Relaxed structures: Pnma SrZrO3(001) on Fm-3m RbBr(110)

2 cells of SrZrO3(001) on 3 of RbBr(110), with [010] along [1-1-2]; the film is strained by +2.4% and +1.9% in the plane and −1.6% along its normal. The learned potential PET-MAD placed the film on the substrate, for up to three pairs of terminations. DFT then relaxed up to 6 Å on each side of the interface, with the rest of the substrate held and the rest of the film rigid, and the same atoms of each slab alone.

The interface (24 Br, 84 O, 24 Rb, 28 Sr and 28 Zr atoms), relaxed in r2SCAN+rVV10:
188
Lattice="4.8483 6.8565 0 -9.6966 6.8565 0 0 0 51.84" pbc="T T F"
Rb -2.432 3.425 6.796
Rb 2.417 3.425 6.796
Br -7.259 6.854 6.781
Br -2.41 6.854 6.781
Br 2.438 6.854 6.781
Rb -2.432 10.281 6.796
Br -4.853 3.432 9.103
Br -0.005 3.432 9.103
Rb -9.69 6.859 9.11
Rb -4.842 6.859 9.11
Rb 0.007 6.859 9.11
Br -4.853 10.288 9.103
Rb -2.424 3.428 11.573
Rb 2.424 3.428 11.573
Br -7.272 6.856 11.573
Br -2.424 6.856 11.573
Br 2.424 6.856 11.573
Rb -2.424 10.285 11.573
Rb 0 0 13.997
Br -4.848 3.428 13.997
Br 0 3.428 13.997
Rb -4.848 6.856 13.997
Rb 0 6.856 13.997
Br -4.848 10.285 13.997
Rb -2.424 3.428 16.421
Rb 2.424 3.428 16.421
Br -7.272 6.856 16.421
Br -2.424 6.856 16.421
Br 2.424 6.856 16.421
Rb -2.424 10.285 16.421
Rb 0 0 18.846
Br -4.848 3.428 18.846
Br 0 3.428 18.846
Rb -4.848 6.856 18.846
Rb 0 6.856 18.846
Br -4.848 10.285 18.846
Rb 2.358 3.508 21.248
Br -2.491 6.779 21.164
Br -7.275 6.892 21.194
Br 2.484 6.928 21.158
Rb -2.382 10.235 21.185
Rb -2.33 3.436 21.494
Rb -0.078 7.244 23.499
Rb -4.652 13.01 23.643
Rb -5.399 7.376 24.009
Br -2.646 9.313 24.347
Br 1.758 4.632 24.375
Br -3.49 3.288 24.816
O -0.588 0.987 25.522
O -7.564 6.477 25.568
O -5.666 9.824 25.921
O -0.789 6.631 25.976
Sr -8.011 8.919 26.504
Zr -1.616 1.938 26.837
O -0.573 3.763 26.817
O -4.997 7.011 26.785
Sr -5.633 12.311 26.876
Zr -6.655 5.606 27.038
Zr 0.491 5.552 26.964
Sr -0.754 8.947 26.998
Zr -4.316 9.011 27.028
Sr -2.864 5.543 27.064
O 1.936 7.116 27.198
O -2.983 10.702 27.291
O -5.057 4.464 27.925
O 2.047 4.263 27.983
O -2.689 7.84 28.043
O -0.229 1.329 28.201
O -2.7 2.929 28.52
O -7.408 6.514 28.615
O -0.423 5.961 28.704
O -5.229 9.387 28.746
O -5.28 12.293 29.363
O -0.435 8.831 29.478
Sr -0.462 3.6 29.648
Zr -4.189 3.744 29.699
Zr -6.663 10.638 29.739
Sr -5.221 7.11 29.781
Zr -9.049 7.221 29.783
Zr -1.753 7.236 29.785
Sr 1.722 7.338 29.772
Sr -3.188 10.757 29.845
O -3.093 5.575 29.98
O -7.934 9.015 30.165
O -5.757 4.581 30.917
O 1.88 5.035 30.941
O -0.909 1.083 30.974
O -3.01 8.418 30.958
O -3.341 2.812 31.414
O -8.189 6.241 31.414
O -0.565 6.746 31.418
O -5.413 10.174 31.418
O -0.658 3.866 32.225
O -5.506 7.295 32.225
Zr -1.765 2.077 32.605
Zr -6.613 5.506 32.605
Zr 0.661 5.505 32.605
Zr -4.187 8.933 32.605
Sr -0.725 9.057 32.551
Sr -5.573 12.485 32.551
Sr -2.802 5.382 32.66
Sr -7.65 8.81 32.66
O 1.974 7.146 32.982
O -2.874 10.574 32.982
O -0.188 1.342 33.796
O 1.883 4.263 33.793
O -5.037 4.77 33.796
O -2.965 7.692 33.793
O -2.613 3.054 34.259
O -0.539 5.98 34.261
O -7.461 6.482 34.259
O -5.387 9.408 34.261
O -0.45 8.86 35.072
O -5.299 12.288 35.072
Sr -0.38 3.669 35.395
Zr -4.189 3.792 35.45
Sr -5.228 7.097 35.395
Zr -9.037 7.22 35.45
Zr -1.763 7.219 35.45
Sr 1.698 7.344 35.503
Zr -6.612 10.648 35.45
Sr -3.15 10.773 35.503
O -3.077 5.577 35.828
O -7.926 9.005 35.828
O -0.914 1.1 36.641
O -5.763 4.529 36.641
O 1.86 5.032 36.638
O -2.988 8.46 36.638
O -3.341 2.812 37.103
O -8.189 6.241 37.103
O -0.565 6.746 37.107
O -5.413 10.174 37.107
O -0.658 3.866 37.914
O -5.506 7.295 37.914
Sr -0.725 9.057 38.24
Sr -5.573 12.485 38.24
Zr -1.765 2.077 38.294
Sr -2.802 5.382 38.349
Zr -6.613 5.506 38.294
Zr 0.661 5.505 38.294
Sr -7.65 8.81 38.349
Zr -4.187 8.933 38.294
O 1.974 7.146 38.671
O -2.874 10.574 38.671
O -0.188 1.342 39.485
O 1.883 4.263 39.482
O -5.037 4.77 39.485
O -2.965 7.692 39.482
O -2.613 3.054 39.948
O -0.539 5.98 39.95
O -7.461 6.482 39.948
O -5.387 9.408 39.95
O -0.571 8.924 40.769
O -5.419 12.352 40.769
Sr -0.403 3.687 41.124
Zr -4.208 3.808 41.142
Sr -5.252 7.115 41.124
Zr -9.056 7.236 41.142
Zr -1.727 7.194 41.155
Sr 1.8 7.302 41.167
Zr -6.575 10.622 41.155
Sr -3.048 10.73 41.167
O -3.029 5.54 41.499
O -7.877 8.968 41.499
O 1.669 4.989 42.183
O -3.179 8.417 42.183
O -3.239 2.538 42.482
O -8.087 5.966 42.482
O -0.635 1.077 42.622
O -5.483 4.505 42.622
O -0.675 6.761 42.909
O -5.523 10.19 42.909
O -0.707 3.889 43.781
O -5.555 7.317 43.781
Zr 0.845 5.409 43.923
Zr -4.004 8.837 43.923
Zr -2.083 2.221 44.013
Sr -2.873 5.503 44.027
Zr -6.931 5.649 44.013
Sr -7.722 8.931 44.027
Sr -0.635 9.059 44.065
Sr -5.484 12.487 44.065
O 1.992 7.147 44.252
O -2.856 10.575 44.252
O 2.096 4.334 44.911
O -2.752 7.762 44.911
O -3.347 3.248 45.054
O -8.195 6.676 45.054

The strained slab of Pnma SrZrO3(001) alone (84 O, 28 Sr and 28 Zr atoms), relaxed in r2SCAN+rVV10:
140
Lattice="4.8483 6.8565 0 -9.6966 6.8565 0 0 0 33.6" pbc="T T F"
O -0.169 0.943 7.227
O -5.019 4.371 7.225
O -0.762 6.682 7.31
O -5.611 10.111 7.31
O -0.676 3.874 8.025
O -5.523 7.303 8.022
Zr -1.462 1.953 8.242
Zr -6.311 5.381 8.241
Sr -2.883 5.39 8.172
Sr -7.731 8.818 8.172
Sr -0.611 8.952 8.229
Sr -5.46 12.38 8.229
Zr 0.494 5.621 8.296
Zr -4.354 9.049 8.296
O 2.029 7.122 8.431
O -2.821 10.552 8.432
O 1.995 4.245 9.325
O -2.853 7.674 9.324
O -3.006 3.074 9.536
O -7.851 6.505 9.538
O -0.416 1.62 9.845
O -5.262 5.048 9.843
O -0.318 6.056 10.037
O -5.168 9.483 10.036
O -0.531 8.912 10.755
O -5.378 12.339 10.754
Zr -4.174 3.78 11.103
Sr -0.43 3.777 11.068
Zr -9.023 7.208 11.104
Sr -5.283 7.203 11.068
Zr -1.781 7.245 11.071
Sr 1.768 7.319 11.106
Zr -6.629 10.673 11.072
Sr -3.081 10.746 11.106
O -2.922 5.478 11.423
O -7.772 8.908 11.424
O 1.81 4.982 12.237
O -3.039 8.411 12.238
O -0.892 1.026 12.382
O -5.74 4.457 12.381
O -3.328 2.81 12.742
O -8.176 6.239 12.742
O -0.552 6.744 12.746
O -5.4 10.172 12.746
O -0.644 3.865 13.553
O -5.493 7.293 13.553
Zr -1.752 2.075 13.933
Zr -6.6 5.504 13.933
Zr 0.674 5.503 13.933
Zr -4.174 8.931 13.933
Sr -0.712 9.055 13.879
Sr -5.561 12.483 13.879
Sr -2.789 5.38 13.988
Sr -7.637 8.808 13.988
O 1.987 7.144 14.31
O -2.861 10.572 14.31
O -0.175 1.34 15.124
O 1.896 4.261 15.121
O -5.023 4.768 15.124
O -2.952 7.69 15.121
O -2.6 3.052 15.587
O -0.526 5.978 15.589
O -7.448 6.48 15.587
O -5.374 9.406 15.589
O -0.437 8.857 16.4
O -5.286 12.286 16.4
Sr -0.367 3.667 16.723
Sr -5.215 7.095 16.723
Zr -4.176 3.79 16.778
Zr -9.024 7.218 16.778
Zr -1.75 7.217 16.778
Sr 1.711 7.342 16.831
Zr -6.598 10.646 16.778
Sr -3.137 10.771 16.831
O -3.064 5.575 17.157
O -7.913 9.004 17.157
O -0.901 1.098 17.969
O -5.75 4.527 17.969
O 1.873 5.029 17.966
O -2.975 8.458 17.966
O -3.328 2.81 18.431
O -8.176 6.239 18.431
O -0.552 6.744 18.435
O -5.4 10.172 18.435
O -0.644 3.865 19.242
O -5.493 7.293 19.242
Zr -1.752 2.075 19.622
Zr -6.6 5.504 19.622
Zr 0.674 5.503 19.622
Zr -4.174 8.931 19.622
Sr -0.712 9.055 19.568
Sr -5.561 12.483 19.568
Sr -2.789 5.38 19.677
Sr -7.637 8.808 19.677
O 1.987 7.144 19.999
O -2.861 10.572 19.999
O -0.175 1.34 20.813
O 1.896 4.261 20.81
O -5.023 4.768 20.813
O -2.952 7.69 20.81
O -2.6 3.052 21.276
O -0.526 5.978 21.278
O -7.448 6.48 21.276
O -5.374 9.406 21.278
O -0.558 8.922 22.097
O -5.406 12.35 22.097
Sr -0.39 3.684 22.452
Zr -4.195 3.806 22.47
Sr -5.239 7.113 22.452
Zr -9.043 7.234 22.47
Zr -1.714 7.192 22.483
Sr 1.813 7.3 22.495
Zr -6.562 10.62 22.483
Sr -3.035 10.728 22.495
O -3.016 5.538 22.827
O -7.864 8.966 22.827
O 1.682 4.987 23.511
O -3.166 8.415 23.511
O -3.226 2.536 23.81
O -8.074 5.964 23.81
O -0.622 1.075 23.95
O -5.47 4.503 23.95
O -0.662 6.759 24.237
O -5.51 10.188 24.237
O -0.694 3.887 25.109
O -5.542 7.315 25.109
Zr -2.07 2.219 25.341
Zr 0.858 5.407 25.251
Zr -6.918 5.647 25.341
Zr -3.991 8.835 25.251
Sr -2.86 5.501 25.355
Sr -7.709 8.929 25.355
Sr -0.622 9.057 25.393
Sr -5.471 12.485 25.393
O 2.005 7.145 25.58
O -2.843 10.573 25.58
O 2.11 4.332 26.239
O -2.739 7.76 26.239
O -3.334 3.246 26.382
O -8.182 6.674 26.382

The interface (24 Br, 84 O, 24 Rb, 28 Sr and 28 Zr atoms), relaxed in r2SCAN+rVV10:
188
Lattice="4.8483 6.8565 0 -9.6966 6.8565 0 0 0 51.2" pbc="T T F"
Rb -2.432 3.425 6.615
Rb 2.417 3.425 6.615
Br -7.259 6.854 6.6
Br -2.41 6.854 6.6
Br 2.438 6.854 6.6
Rb -2.432 10.281 6.615
Br -4.853 3.432 8.922
Br -0.005 3.432 8.922
Rb -9.69 6.859 8.929
Rb -4.842 6.859 8.929
Rb 0.007 6.859 8.929
Br -4.853 10.288 8.922
Rb -2.424 3.428 11.392
Rb 2.424 3.428 11.392
Br -7.272 6.856 11.392
Br -2.424 6.856 11.392
Br 2.424 6.856 11.392
Rb -2.424 10.285 11.392
Rb 0 0 13.816
Br -4.848 3.428 13.816
Br 0 3.428 13.816
Rb -4.848 6.856 13.816
Rb 0 6.856 13.816
Br -4.848 10.285 13.816
Rb -2.424 3.428 16.241
Rb 2.424 3.428 16.241
Br -7.272 6.856 16.241
Br -2.424 6.856 16.241
Br 2.424 6.856 16.241
Rb -2.424 10.285 16.241
Rb 0 0 18.665
Br -4.848 3.428 18.665
Br 0 3.428 18.665
Rb -4.848 6.856 18.665
Rb 0 6.856 18.665
Br -4.848 10.285 18.665
Br 2.417 6.877 20.881
Rb -7.213 10.269 20.963
Rb -2.451 3.497 21.099
Br -7.337 6.786 21.091
Br -2.486 6.932 21.31
Rb -2.345 10.286 21.531
Br 0.117 3.346 23.128
Rb -0.273 0.223 23.301
Rb 0.385 6.595 23.421
Rb -5.25 7.133 23.668
Br -5.675 10.705 24.024
Br -4.173 3.094 24.063
O -6.207 5.175 25.595
O -1.333 1.403 25.679
O 1.142 5.226 25.747
O -3.684 8.397 25.676
Sr 0.953 2.715 26.248
O -6.624 7.987 26.276
Zr -2.624 2.503 26.621
O -1.701 4.444 26.558
Zr -5.047 9.38 26.643
Sr -1.453 9.509 26.559
Sr 3.382 5.916 26.656
Sr -3.921 5.971 26.675
Zr -7.455 6.058 26.763
Zr -0.255 5.967 26.86
O 0.691 7.887 26.88
O -4.013 11.29 26.937
O -1.938 7.065 27.721
O -9.01 7.312 27.707
O -6.795 10.433 27.734
O -4.208 3.782 27.754
O -1.786 2.127 28.409
O -6.462 5.716 28.416
O -4.447 8.642 28.403
O 0.406 5.275 28.549
O 3.18 6.147 29.139
O -1.744 9.652 29.103
Zr -0.34 0.935 29.427
Zr -5.194 4.332 29.467
Sr -1.773 4.396 29.466
Zr 2.09 4.354 29.469
Zr -2.754 7.809 29.459
Sr -6.603 7.987 29.481
Sr -3.842 11.101 29.537
Sr 1.062 7.691 29.558
O 0.937 2.594 29.827
O -3.842 5.989 29.76
O -3.977 3.15 30.673
O -8.813 6.586 30.653
O -1.212 7.098 30.677
O -6.07 10.454 30.663
O -1.553 1.416 31.135
O -6.401 4.845 31.135
O 1.23 5.345 31.139
O -3.618 8.773 31.139
O -1.454 4.298 31.947
O -6.302 7.726 31.947
Zr -2.772 2.657 32.326
Sr 3.462 5.964 32.272
Zr -7.62 6.086 32.326
Zr -0.349 6.088 32.326
Sr -1.386 9.392 32.272
Zr -5.197 9.516 32.326
Sr 0.69 2.781 32.381
Sr -4.159 6.21 32.381
O 0.761 7.872 32.703
O -4.088 11.301 32.703
O -3.991 3.899 33.517
O -1.927 6.825 33.514
O -8.839 7.327 33.517
O -6.775 10.254 33.514
O -1.568 2.184 33.98
O 0.499 5.114 33.982
O -6.416 5.612 33.98
O -4.349 8.542 33.982
O 3.184 6.157 34.793
O -1.664 9.586 34.793
Sr -1.733 4.493 35.116
Sr -6.581 7.922 35.116
Zr -0.347 0.944 35.171
Zr -5.196 4.372 35.171
Zr 2.076 4.373 35.171
Sr 1.04 7.678 35.224
Zr -2.773 7.801 35.171
Sr -3.809 11.106 35.224
O 0.966 2.587 35.55
O -3.883 6.015 35.55
O -3.976 3.133 36.362
O -8.825 6.562 36.362
O -1.195 7.06 36.359
O -6.043 10.488 36.359
O -1.553 1.416 36.824
O -6.401 4.845 36.824
O 1.23 5.345 36.828
O -3.618 8.773 36.828
O -1.454 4.298 37.635
O -6.302 7.726 37.635
Zr -2.772 2.657 38.015
Sr 3.462 5.964 37.961
Zr -7.62 6.086 38.015
Zr -0.349 6.088 38.015
Sr -1.386 9.392 37.961
Zr -5.197 9.516 38.015
Sr 0.69 2.781 38.07
Sr -4.159 6.21 38.07
O 0.761 7.872 38.392
O -4.088 11.301 38.392
O -3.991 3.899 39.206
O -1.927 6.825 39.203
O -8.839 7.327 39.206
O -6.775 10.254 39.203
O -1.568 2.184 39.669
O 0.499 5.114 39.671
O -6.416 5.612 39.669
O -4.349 8.542 39.671
O 3.175 6.167 40.539
O -1.673 9.595 40.539
Sr -1.745 4.504 40.784
Sr -6.594 7.933 40.784
Zr -0.373 0.98 40.89
Zr -5.221 4.408 40.89
Zr 2.035 4.388 40.889
Sr 1.044 7.675 40.874
Zr -2.813 7.816 40.889
Sr -3.805 11.103 40.874
O 0.999 2.563 41.23
O -3.849 5.991 41.23
O -3.81 3.122 41.882
O -8.659 6.55 41.882
O -1.131 6.909 41.88
O -5.979 10.337 41.88
O -1.393 1.489 42.593
O -6.242 4.917 42.593
O 1.215 5.175 42.595
O -3.633 8.603 42.595
Zr -2.983 2.768 43.629
O -1.423 4.277 43.575
Zr -7.831 6.196 43.629
Zr -0.52 6.25 43.628
O -6.271 7.705 43.575
Zr -5.368 9.678 43.628
Sr 0.74 2.751 43.74
Sr -4.108 6.179 43.74
Sr 3.202 6.151 43.88
O 1.015 7.694 43.923
Sr -1.647 9.579 43.88
O -3.833 11.123 43.923
O -4.292 3.795 44.591
O -1.923 7.142 44.592
O -9.14 7.224 44.591
O -6.771 10.57 44.592

The strained slab of Pnma SrZrO3(001) alone (84 O, 28 Sr and 28 Zr atoms), relaxed in r2SCAN+rVV10:
140
Lattice="4.8483 6.8565 0 -9.6966 6.8565 0 0 0 32" pbc="T T F"
O -1.275 1.549 6.576
O -6.124 4.977 6.576
O 1.201 5.051 6.577
O -3.648 8.479 6.577
O -1.741 4.504 7.236
O -6.59 7.933 7.237
Sr 0.943 2.607 7.279
Sr -3.905 6.034 7.277
Sr 3.398 6.013 7.433
Sr -1.451 9.441 7.433
Zr -2.582 2.57 7.545
Zr -0.198 5.942 7.545
Zr -7.43 5.999 7.545
Zr -5.046 9.37 7.545
O 0.714 7.911 7.598
O -4.134 11.339 7.598
O -4.17 3.838 8.576
O -1.923 7.016 8.576
O -9.019 7.266 8.576
O -6.771 10.445 8.576
O -1.752 2.217 9.289
O 0.411 5.278 9.29
O -6.601 5.646 9.289
O -4.436 8.707 9.29
O 3.132 6.2 9.933
O -1.715 9.628 9.933
Zr -0.343 0.931 10.283
Zr -5.191 4.36 10.283
Zr 2.094 4.377 10.284
Sr -1.765 4.522 10.296
Zr -2.755 7.805 10.284
Sr -6.612 7.95 10.297
Sr 1.026 7.691 10.379
Sr -3.822 11.119 10.379
O 0.955 2.597 10.624
O -3.894 6.026 10.624
O -3.992 3.161 11.499
O -8.841 6.589 11.499
O -1.223 7.073 11.496
O -6.071 10.501 11.496
O -1.561 1.426 11.964
O -6.41 4.854 11.964
O 1.222 5.354 11.968
O -3.626 8.783 11.968
O -1.462 4.307 12.775
O -6.31 7.736 12.775
Sr 3.454 5.974 13.101
Sr -1.394 9.402 13.101
Zr -2.78 2.667 13.155
Sr 0.682 2.791 13.21
Zr -7.628 6.095 13.155
Zr -0.357 6.097 13.155
Sr -4.167 6.219 13.21
Zr -5.205 9.525 13.155
O 0.753 7.882 13.532
O -4.096 11.31 13.532
O -3.999 3.908 14.346
O -1.935 6.835 14.343
O -8.847 7.336 14.346
O -6.783 10.263 14.343
O -1.576 2.193 14.809
O 0.491 5.123 14.811
O -6.425 5.621 14.809
O -4.357 8.552 14.811
O 3.176 6.167 15.622
O -1.672 9.595 15.622
Sr -1.741 4.503 15.945
Sr -6.589 7.931 15.945
Zr -0.355 0.953 16
Zr -5.204 4.381 16
Zr 2.068 4.382 16
Zr -2.781 7.811 16
Sr 1.032 7.687 16.053
Sr -3.817 11.116 16.053
O 0.957 2.596 16.379
O -3.891 6.024 16.379
O -3.984 3.143 17.191
O -8.833 6.571 17.191
O -1.203 7.069 17.188
O -6.051 10.498 17.188
O -1.561 1.426 17.653
O -6.41 4.854 17.653
O 1.222 5.354 17.657
O -3.626 8.783 17.657
O -1.462 4.307 18.464
O -6.31 7.736 18.464
Zr -2.78 2.667 18.844
Sr 3.454 5.974 18.79
Zr -7.628 6.095 18.844
Zr -0.357 6.097 18.844
Sr -1.394 9.402 18.79
Zr -5.205 9.525 18.844
Sr 0.682 2.791 18.899
Sr -4.167 6.219 18.899
O 0.753 7.882 19.221
O -4.096 11.31 19.221
O -3.999 3.908 20.035
O -1.935 6.835 20.032
O -8.847 7.336 20.035
O -6.783 10.263 20.032
O -1.576 2.193 20.498
O 0.491 5.123 20.5
O -6.425 5.621 20.498
O -4.357 8.552 20.5
O 3.167 6.176 21.368
O -1.681 9.604 21.368
Sr -1.754 4.514 21.613
Sr -6.602 7.942 21.613
Zr -0.381 0.989 21.719
Zr -5.23 4.418 21.719
Zr 2.027 4.397 21.718
Sr 1.035 7.685 21.703
Zr -2.821 7.825 21.718
Sr -3.813 11.113 21.703
O 0.991 2.572 22.059
O -3.857 6.001 22.059
O -3.818 3.131 22.711
O -8.667 6.559 22.711
O -1.139 6.918 22.709
O -5.987 10.346 22.709
O -1.402 1.498 23.422
O -6.25 4.926 23.422
O 1.207 5.184 23.424
O -3.641 8.612 23.424
O -1.431 4.286 24.404
O -6.279 7.714 24.404
Zr -2.991 2.777 24.457
Zr -7.839 6.206 24.457
Zr -0.528 6.26 24.457
Zr -5.376 9.688 24.457
Sr 0.732 2.76 24.569
Sr -4.116 6.189 24.569
Sr 3.194 6.16 24.709
Sr -1.655 9.588 24.709
O 1.007 7.704 24.752
O -3.842 11.132 24.752
O -4.3 3.805 25.42
O -9.148 7.233 25.42
O -1.931 7.152 25.421
O -6.779 10.58 25.421
